Relaxed surfaces of WSi2 (Cccm)

Miller indices refer to the conventional cell with roughly a = 4.6 Å, b = 7.9 Å, c = 9.0 Å. A slab's termination, or an adsorbate's site, needn't be the most stable one. Unless it was free, the lattice is the bulk crystal's, which may come from another functional.

A (111) slab (24 Si and 12 W atoms), relaxed in r2SCAN:
36
Lattice="4.5292 0 0 -2.2617 9.8565 0 0 0 26.1401" pbc="T T F"
Si 0.02 3.699 7.488
Si 3.396 1.327 8.374
Si 2.253 6.165 8.361
W 2.289 3.667 8.588
Si -0.074 8.391 9.208
W 1.14 0.822 9.549
W -0.01 5.756 9.503
Si -0.001 3.127 9.825
W 2.238 7.783 10.367
Si 3.413 0.24 10.648
Si 2.257 5.173 10.655
Si 2.318 2.58 10.95
Si -0.038 7.266 11.57
Si -0.007 4.691 11.863
Si -1.126 9.604 11.856
W 0.01 2.09 12.195
Si 2.268 6.761 12.739
W 2.265 4.148 13.07
W 1.134 9.077 13.07
Si 2.261 1.536 13.401
W -0.01 6.207 13.945
Si 0.007 3.606 14.277
Si -1.136 8.549 14.284
Si 0.038 1.031 14.57
Si 2.211 5.717 15.19
Si 2.272 3.123 15.485
Si 1.116 8.057 15.493
W 2.291 0.514 15.773
Si 0.001 5.17 16.316
W 0.01 2.54 16.637
W -1.14 7.474 16.591
Si -2.187 9.763 16.932
W 2.24 4.63 17.552
Si 2.276 2.132 17.779
Si 1.133 6.97 17.766
Si -0.02 4.598 18.652

A (313) slab (64 Si and 32 W atoms), relaxed in r2SCAN:
96
Lattice="10.1126 0 0 1.013 11.9426 0 0 0 25.6024" pbc="T T F"
Si 3.824 10.124 7.47
Si 1.403 0.053 7.731
Si 7.43 11.821 7.773
W 4.032 0.494 7.949
Si 9.202 1.869 8.026
Si 4.137 3.014 8.199
W 1.56 2.446 8.283
W 6.675 2.36 8.302
Si 6.623 4.995 8.53
Si 1.416 5.104 8.53
W 9.107 4.32 8.603
Si 4.246 5.809 8.608
Si 9.139 6.854 8.812
Si 6.505 7.568 8.931
Si 1.615 7.559 8.985
W 4.077 8.273 9.195
Si 9.222 9.479 9.224
W 1.567 10.192 9.503
W 6.708 10.191 9.562
Si 4.197 10.861 9.686
W 8.09 0.205 9.798
Si 0.503 0.808 9.902
Si 5.56 0.829 9.948
Si 3.041 1.439 10.037
Si 8.115 2.783 10.309
Si 5.593 3.422 10.339
Si 0.543 3.386 10.361
W 3.065 4.089 10.409
Si 8.087 5.29 10.659
W 0.508 5.969 10.829
W 5.585 5.967 10.847
Si 3.056 6.652 10.873
W 8.097 7.873 11.088
Si 5.583 8.544 11.216
Si 10.62 8.535 11.192
Si 3.012 9.155 11.321
Si 8.119 10.54 11.571
Si 10.621 11.115 11.646
Si 5.62 11.109 11.729
W 3.041 11.754 11.803
Si 7.112 1.1 12.03
W 4.536 1.767 12.138
W 9.647 1.758 12.178
Si 2.035 2.467 12.266
W 7.081 3.676 12.487
Si 4.551 4.338 12.575
Si 9.607 4.343 12.593
Si 2.026 4.969 12.67
Si 7.074 6.288 12.932
Si 4.548 6.918 13.028
Si 9.605 6.914 13.01
W 2.019 7.58 13.115
Si 7.065 8.79 13.336
W 9.565 9.499 13.425
W 4.564 9.49 13.464
Si 1.987 10.157 13.572
W 7.072 11.446 13.799
Si 3.479 0.148 13.874
Si 8.592 0.142 13.957
Si 0.98 0.717 14.032
Si 6.088 2.101 14.282
Si 3.517 2.713 14.386
Si 8.592 2.722 14.41
W 1.003 3.383 14.514
Si 6.043 4.605 14.73
W 3.514 5.289 14.755
W 8.592 5.288 14.773
Si 1.012 5.967 14.943
W 6.034 7.167 15.194
Si 8.557 7.871 15.241
Si 3.506 7.835 15.264
Si 0.985 8.473 15.293
Si 6.058 9.817 15.565
Si 3.54 10.428 15.655
Si 8.597 10.449 15.7
W 1.01 11.051 15.804
Si 4.903 0.396 15.916
W 2.391 1.066 16.04
W 7.533 1.064 16.099
Si 9.991 1.778 16.379
W 5.023 2.983 16.408
Si 7.485 3.698 16.618
Si 2.594 3.689 16.672
Si 10.074 4.403 16.79
Si 4.853 5.448 16.995
W 10.106 6.937 16.999
Si 7.684 6.153 17.072
Si 2.477 6.262 17.072
W 7.54 8.811 17.32
W 2.425 8.897 17.301
Si 4.963 8.242 17.403
Si 10.01 9.388 17.577
W 5.068 10.762 17.653
Si 2.682 11.378 17.83
Si 7.697 11.204 17.871
Si 5.276 1.133 18.132

A (013) slab (64 Si and 32 W atoms), relaxed in r2SCAN:
96
Lattice="4.5263 0 0 0 25.217 0 0 0 25.5336" pbc="T T F"
Si 2.21 9.203 7.39
Si 0.054 21.812 7.39
Si 1.188 2.897 7.509
Si 1.075 15.506 7.509
W 4.489 8.228 7.983
W 2.301 20.837 7.983
W 3.449 1.943 8.129
W 3.341 14.552 8.129
Si 2.287 6.938 8.335
Si 4.502 19.547 8.335
Si 1.103 0.605 8.392
Si 1.16 13.214 8.392
Si 0.005 5.839 8.744
Si 2.258 18.448 8.744
Si 3.376 12.066 8.792
Si 3.413 24.675 8.792
W 2.32 4.554 9.242
W 4.469 17.162 9.242
W 1.16 10.813 9.322
W 1.103 23.421 9.322
Si 0.06 3.468 9.634
Si 2.204 16.077 9.634
Si 3.406 9.618 9.669
Si 3.383 22.227 9.669
Si 1.154 8.372 10.201
Si 1.109 20.981 10.201
Si 2.238 1.968 10.268
Si 0.025 14.577 10.268
W 4.514 0.802 10.732
W 3.415 7.155 10.725
W 2.276 13.41 10.732
W 3.374 19.764 10.725
Si 1.158 5.927 11.104
Si 4.525 12.209 11.128
Si 1.105 18.536 11.104
Si 2.265 24.818 11.128
Si 3.398 4.707 11.569
Si 2.271 10.955 11.591
Si 3.392 17.315 11.569
Si 4.518 23.563 11.591
W 1.131 3.458 11.997
W 1.132 16.066 11.997
W 0.013 9.782 12.072
W 2.25 22.391 12.072
Si 3.397 2.244 12.518
Si 2.284 8.594 12.518
Si 3.393 14.853 12.518
Si 4.505 21.203 12.518
Si 1.129 0.999 13.015
Si 0.021 7.257 13.016
Si 1.134 13.607 13.015
Si 2.242 19.866 13.016
W 2.276 6.069 13.461
W 3.394 12.394 13.536
W 4.513 18.678 13.461
W 3.396 25.002 13.536
Si 0.008 4.897 13.943
Si 2.255 17.505 13.943
Si 1.135 11.145 13.965
Si 1.128 23.753 13.965
Si 2.261 3.642 14.405
Si 3.421 9.924 14.43
Si 0.002 16.251 14.405
Si 3.368 22.533 14.43
W 0.013 2.441 14.801
W 1.152 8.696 14.809
W 2.251 15.05 14.801
W 1.111 21.305 14.809
Si 2.288 1.275 15.266
Si 3.417 7.479 15.333
Si 4.502 13.883 15.266
Si 3.372 20.088 15.333
Si 1.143 6.233 15.865
Si 2.323 12.383 15.9
Si 1.12 18.842 15.865
Si 4.467 24.992 15.9
W 3.423 5.039 16.212
W 3.366 17.647 16.212
W 0.057 11.298 16.291
W 2.206 23.906 16.291
Si 1.113 3.785 16.742
Si 1.15 16.394 16.742
Si 2.268 10.012 16.79
Si 4.521 22.621 16.79
Si 3.423 2.638 17.142
Si 3.366 15.246 17.142
Si 0.024 8.913 17.199
Si 2.239 21.522 17.199
W 1.078 1.3 17.405
W 1.186 13.908 17.405
W 2.226 7.623 17.551
W 0.037 20.232 17.551
Si 3.338 0.346 18.025
Si 3.451 12.954 18.025
Si 4.473 6.648 18.144
Si 2.317 19.257 18.144

A (112) slab (32 Si and 16 W atoms), relaxed in r2SCAN with the first 20 atoms held:
48
Lattice="4.5292 0 0 0.0059 11.9694 0 0 0 26.0988" pbc="T T F"
Si 3.388 2.141 10.826
Si 0.012 5.136 10.822
Si 2.28 11.121 10.822
Si 0.01 7.704 11.312
W 1.134 1.284 11.813
W 2.268 4.277 11.813
W 0.006 10.261 11.813
Si 2.263 6.834 12.315
Si 3.409 0.428 12.801
Si 4.523 3.417 12.804
Si 2.261 9.402 12.804
W 0.003 5.985 13.294
Si 2.274 2.567 13.784
Si 0.012 8.552 13.784
Si 1.126 11.542 13.788
Si 2.272 5.135 14.274
W 4.529 1.708 14.775
W 2.268 7.693 14.775
W 3.401 10.685 14.775
Si 4.525 4.266 15.277
Si 4.31 1.962 7.694
W 0.136 11.531 7.696
Si 2.252 7.788 7.886
Si 1.128 4.812 7.989
Si 2.36 10.27 8.167
W 2.219 0.849 8.866
W 3.385 3.899 8.936
W 0.005 6.907 8.923
Si 0.031 9.418 9.178
Si 1.134 3.018 9.781
Si 2.244 6.052 9.814
Si 4.436 0.006 9.976
W 2.276 8.585 10.388
Si 2.222 0.795 15.827
Si 4.467 6.792 15.797
Si 1.121 9.811 15.789
W 2.277 3.356 16.172
Si 2.288 5.904 16.839
Si 3.406 8.943 16.81
Si 0.01 0.031 16.887
Si 0.038 2.571 17.332
W 1.154 8.043 17.628
W 0.013 5.048 17.678
W 2.304 11.045 17.683
Si 2.551 1.549 18.267
Si 3.446 7.165 18.606
Si 0.064 10.204 18.625
Si 2.33 4.029 18.709

A (121) slab (64 Si and 32 W atoms), relaxed in r2SCAN:
96
Lattice="10.1126 0 0 4.0518 11.2739 0 0 0 26.4638" pbc="T T F"
Si 12.045 8.39 7.357
Si 11.163 5.954 7.813
Si 9.721 8.791 7.85
Si 4.801 8.711 7.943
W 3.487 6.504 8.425
W 8.706 6.479 8.445
W 7.22 9.033 8.398
W 10.122 3.69 8.451
Si 7.636 4.217 8.738
Si 6.141 6.809 8.708
Si 9.242 1.36 8.773
Si 2.522 4.076 8.801
Si 4.998 4.493 9.045
Si 12.147 10.123 9.103
Si 6.586 1.68 9.225
Si 1.571 1.799 9.202
W 4.536 10.605 9.707
W 9.675 10.574 9.742
W 4.065 2.18 9.751
W 11.153 7.789 9.799
Si 7.103 11.112 9.904
Si 3.54 8.283 10.178
Si 10.147 5.487 10.283
Si 8.668 8.261 10.269
Si 9.105 3.094 10.626
Si 6.097 8.648 10.589
Si 2.561 5.894 10.668
Si 7.612 5.918 10.676
W 6.602 3.566 11.048
W 8.107 0.746 11.13
W 5.078 6.328 11.129
W 1.493 3.555 11.161
Si 0.517 1.179 11.545
Si 4.058 3.979 11.543
Si 5.593 1.178 11.554
Si 11.135 9.677 11.639
Si 3.057 1.594 11.97
Si 8.602 10.111 12.045
Si 13.668 10.099 12.015
Si 10.128 7.265 12.114
W 12.645 7.739 12.544
W 6.077 10.538 12.472
W 9.103 4.923 12.576
W 7.585 7.72 12.569
Si 8.09 2.574 13.022
Si 6.584 5.361 13.02
Si 11.641 5.373 13.006
Si 5.062 8.193 13.001
Si 5.555 3.006 13.444
Si 4.048 5.794 13.442
Si 7.077 0.174 13.463
Si 10.611 2.995 13.458
W 4.554 0.647 13.895
W 9.606 0.629 13.92
W 3.036 3.444 13.888
W 10.114 9.103 13.992
Si 2.01 1.102 14.35
Si 7.588 9.53 14.419
Si 12.635 9.543 14.449
Si 9.082 6.773 14.493
Si 5.055 9.965 14.825
Si 8.081 4.388 14.921
Si 6.546 7.19 14.91
Si 11.622 7.189 14.919
W 7.061 2.039 15.335
W 10.645 4.812 15.303
W 4.031 7.621 15.333
W 5.536 4.802 15.415
Si 4.527 2.45 15.788
Si 9.578 2.473 15.796
Si 3.033 5.274 15.838
Si 10.093 10.993 15.875
Si 3.47 0.107 16.195
Si 1.991 2.88 16.181
Si 8.599 0.085 16.286
Si 9.088 8.53 16.559
W 0.986 0.579 16.665
W 8.074 6.187 16.713
W 6.516 9.068 16.722
W 11.654 9.036 16.757
Si 5.552 6.687 17.239
Si 10.567 6.568 17.262
Si 7.141 3.875 17.419
Si 4.043 9.518 17.361
Si 4.502 4.15 17.726
Si 9.616 4.292 17.663
Si 2.897 7.008 17.69
Si 5.998 1.559 17.756
W 3.433 1.889 18.018
W 8.652 1.863 18.039
W 2.017 4.678 18.013
W 8.97 10.608 18.066
Si 11.389 10.931 18.52
Si 6.47 10.851 18.614
Si 0.976 2.413 18.651
Si 4.146 11.252 19.107
